Relaxed structures from a DFT study of the etch step (*O)2SiF2 + HCl(g) → (*O)SiClF2 + *OH (HCl breaking the Si-O back bond) on α-quartz SiO2(0001) with 9.7 geminal silanols per nm²

They can include metastable forms and reference structures, such as a clean host or a free molecule. Learned potentials proposed many of the starting structures, and made any amorphous part.

A slab (ClF2H27O82Si35), relaxed in r2SCAN+rVV10 with the first 56 atoms held:
147
Lattice="12.8783 0 0 -6.4392 11.153 0 0 0 25" pbc="T T F"
O 4.898 0.035 6
H 0.004 0.703 6.009
O 0.299 1.628 6
H 8.283 2.296 6.009
O 8.578 3.221 6
H 3.683 3.89 6.009
O 3.978 4.815 6
H -0.916 5.483 6.009
O -0.621 6.408 6
H 7.363 7.076 6.009
O 7.658 8.001 6
H 2.764 8.669 6.009
O 3.058 9.595 6
H -1.836 10.263 6.009
H 6.634 0.006 6.192
H 2.035 1.599 6.192
H 10.314 3.192 6.192
H 5.714 4.786 6.192
H 1.115 6.379 6.192
H -3.484 7.972 6.192
H 4.794 9.565 6.192
O 7.541 0.274 6.441
O 2.942 1.867 6.441
O -1.658 3.46 6.441
O 6.621 5.053 6.441
O 2.022 6.647 6.441
O -2.578 8.24 6.441
O 5.701 9.833 6.441
Si 4.106 0.968 7.098
Si -0.493 2.562 7.098
Si 7.786 4.155 7.098
Si 3.187 5.748 7.098
Si -1.413 7.341 7.098
Si 6.866 8.935 7.098
Si 2.267 10.528 7.098
O 9.677 0.513 7.697
O 5.077 2.107 7.697
O 0.478 3.7 7.697
O 8.757 5.293 7.697
O 4.157 6.887 7.697
O -0.442 8.48 7.697
O -5.042 10.073 7.697
O -0.869 1.538 8.291
O 7.41 3.131 8.291
O 2.81 4.724 8.291
O -1.789 6.317 8.291
O 6.49 7.911 8.291
O 1.891 9.504 8.291
O -2.709 11.097 8.291
Si 10.744 0.739 8.89
Si 6.144 2.333 8.89
Si 1.545 3.926 8.89
Si -3.054 5.519 8.89
Si 5.225 7.113 8.89
Si 0.625 8.706 8.89
Si -3.974 10.299 8.89
O 6.608 0.91 9.488
O 2.044 2.527 9.525
O 10.3 4.105 9.494
O 5.709 5.696 9.48
O 1.093 7.291 9.499
O -3.483 8.888 9.485
O 4.794 10.468 9.465
O 10.055 1.572 10.088
O 5.48 3.166 10.102
O 0.854 4.77 10.088
O 9.148 6.378 10.095
O 4.491 7.931 10.066
O -0.067 9.538 10.092
O -4.653 11.142 10.083
Si 4.437 9.429 10.65
Si 1.744 1.468 10.713
Si 10.011 3.064 10.697
Si 5.439 4.665 10.693
Si 0.829 6.257 10.712
Si -3.752 7.875 10.715
Si -0.129 11.03 10.693
O 2.957 9.7 11.232
O 4.847 0.086 11.349
O 0.267 1.685 11.327
O 8.552 3.283 11.35
O 3.98 4.854 11.355
O -0.595 6.48 11.438
O 7.698 8.167 11.411
O -1.741 3.278 11.837
O 6.576 4.923 11.812
O 1.987 6.482 11.82
O -2.596 8.104 11.823
O 5.501 9.592 11.838
O 7.408 0.112 11.857
O 2.841 1.657 11.898
Si 2.322 10.595 12.417
Si 4.161 0.971 12.509
Si -0.436 2.584 12.469
Si 7.872 4.23 12.473
Si 3.282 5.786 12.474
Si -1.33 7.416 12.538
Si 6.871 9.045 12.49
O 9.81 0.558 12.911
O -5.113 10.317 12.939
O 0.637 3.673 12.982
O 8.96 5.298 12.988
O 4.35 6.863 12.999
O 5.208 2.071 13.053
O -0.281 8.519 13.094
H -5.587 10.916 13.529
O -0.836 1.673 13.747
O 1.993 9.678 13.708
O 3.794 0.041 13.791
O 7.403 3.376 13.759
O 2.825 4.913 13.762
O -1.813 6.593 13.836
O 6.497 8.158 13.788
Si 10.734 0.828 14.223
Si 6.191 2.456 14.288
Si 1.55 4.061 14.255
Si -2.999 5.589 14.304
Si 5.282 7.223 14.283
Si 0.783 8.789 14.285
O -2.114 4.326 14.835
O 1.482 7.484 14.931
O 4.935 10.68 14.9
O 7.004 1.23 14.965
O 2.27 2.804 15.009
O 6.047 5.967 14.955
H 10.345 3.487 15.116
H 1.04 6.624 15.104
H 4.517 9.824 15.104
H 8.911 1.623 15.244
O 9.873 1.778 15.238
H -0.345 4.771 15.189
H 5.634 5.115 15.19
Si -2.981 10.686 15.247
H 6.627 0.394 15.288
H 4.343 3.159 15.344
O 5.296 3.334 15.341
O 0.619 4.948 15.261
H 7.996 6.215 15.331
H 3.386 7.814 15.297
O 4.33 8.05 15.326
F -2.695 9.147 15.373
O 0.092 9.724 15.444
H 1.731 2.188 15.516
O 8.956 6.203 15.47
Cl -4.858 10.992 15.945
H -0.489 9.288 16.072
F 4.405 0.273 16.274

A slab (ClF2H27O82Si35), relaxed in r2SCAN+rVV10 with the first 56 atoms held:
147
Lattice="12.8783 0 0 -6.4392 11.153 0 0 0 25" pbc="T T F"
O 4.898 0.035 6
H 0.004 0.703 6.009
O 0.299 1.628 6
H 8.283 2.296 6.009
O 8.578 3.222 6
H 3.683 3.89 6.009
O 3.978 4.815 6
H -0.916 5.483 6.009
O -0.621 6.408 6
H 7.363 7.076 6.009
O 7.658 8.001 6
H 2.764 8.669 6.009
O 3.058 9.595 6
H -1.836 10.263 6.009
H 6.634 0.006 6.192
H 2.035 1.599 6.192
H 10.314 3.192 6.192
H 5.714 4.786 6.192
H 1.115 6.379 6.192
H -3.484 7.972 6.192
H 4.794 9.565 6.192
O 7.541 0.274 6.441
O 2.942 1.867 6.441
O -1.658 3.46 6.441
O 6.621 5.054 6.441
O 2.022 6.647 6.441
O -2.578 8.24 6.441
O 5.701 9.833 6.441
Si 4.106 0.968 7.098
Si -0.493 2.562 7.098
Si 7.786 4.155 7.098
Si 3.186 5.748 7.098
Si -1.413 7.342 7.098
Si 6.866 8.935 7.098
Si 2.267 10.528 7.098
O 9.677 0.514 7.697
O 5.077 2.107 7.697
O 0.478 3.7 7.697
O 8.757 5.293 7.697
O 4.157 6.887 7.697
O -0.442 8.48 7.697
O -5.042 10.073 7.697
O -0.869 1.538 8.291
O 7.41 3.131 8.291
O 2.81 4.724 8.291
O -1.789 6.317 8.291
O 6.49 7.911 8.291
O 1.891 9.504 8.291
O -2.709 11.097 8.291
Si 10.744 0.739 8.89
Si 6.144 2.333 8.89
Si 1.545 3.926 8.89
Si -3.054 5.519 8.89
Si 5.224 7.113 8.89
Si 0.625 8.706 8.89
Si -3.974 10.299 8.89
O 6.612 0.912 9.487
O 2.046 2.525 9.52
O 10.302 4.104 9.491
O 5.708 5.697 9.482
O 1.086 7.292 9.507
O -3.482 8.885 9.478
O 4.791 10.469 9.47
O 10.051 1.572 10.086
O 5.477 3.168 10.1
O 0.854 4.767 10.088
O 9.147 6.378 10.095
O 4.496 7.932 10.069
O -0.068 9.542 10.089
O -4.649 11.141 10.087
Si 1.747 1.469 10.711
Si 10.009 3.064 10.693
Si 5.437 4.665 10.694
Si 0.823 6.252 10.716
Si -3.747 7.875 10.711
Si 4.445 9.429 10.657
Si -0.123 11.033 10.693
O 0.271 1.69 11.323
O 8.551 3.29 11.345
O 2.968 9.691 11.252
O 4.856 0.095 11.353
O 3.977 4.856 11.357
O -0.607 6.457 11.437
O 7.708 8.175 11.415
O -1.743 3.277 11.832
O 6.572 4.924 11.816
O 1.977 6.474 11.831
O -2.588 8.107 11.812
O 5.518 9.6 11.837
O 7.419 0.113 11.852
O 2.844 1.662 11.896
Si 2.325 10.594 12.427
Si 4.18 1.002 12.502
Si -0.436 2.591 12.463
Si 7.876 4.239 12.469
Si 3.276 5.781 12.48
Si -1.331 7.409 12.532
Si 6.879 9.043 12.499
O 9.815 0.554 12.923
O 5.228 2.121 13.006
O 0.631 3.689 12.97
O 8.963 5.313 12.976
O 4.337 6.864 13.008
O -5.114 10.315 12.98
O -0.26 8.5 13.062
H -5.627 10.906 13.548
O -0.827 1.679 13.742
O 1.976 9.686 13.72
O 3.858 0.107 13.819
O 7.423 3.386 13.764
O 2.825 4.905 13.77
O -1.824 6.609 13.842
O 6.499 8.142 13.783
Si 10.757 0.819 14.224
Si 6.198 2.467 14.263
Si 1.537 4.067 14.252
Si -2.998 5.583 14.298
Si 5.279 7.218 14.286
Si 0.761 8.791 14.282
O -2.098 4.318 14.803
O 6.985 1.217 14.926
O 4.987 10.669 14.87
O 2.226 2.799 15.013
O 6.039 5.961 14.96
O 1.456 7.511 14.978
H 10.364 3.489 15.111
H 1.028 6.637 15.121
H 4.566 9.824 15.11
H 6.589 0.379 15.221
H 8.932 1.606 15.246
H -0.352 4.789 15.178
O 0.61 4.972 15.247
H 5.629 5.107 15.189
F -3.216 9.175 15.22
Si -3.23 10.738 15.164
O 9.895 1.75 15.258
H 4.355 3.147 15.349
O 5.304 3.336 15.327
H 7.999 6.202 15.338
H 3.392 7.834 15.307
O 4.339 8.057 15.331
F 1.73 0.093 15.412
O -0.007 9.726 15.392
H 1.661 2.157 15.455
O 8.955 6.142 15.489
H -0.389 9.307 16.166
Cl 4.201 0.299 16.787
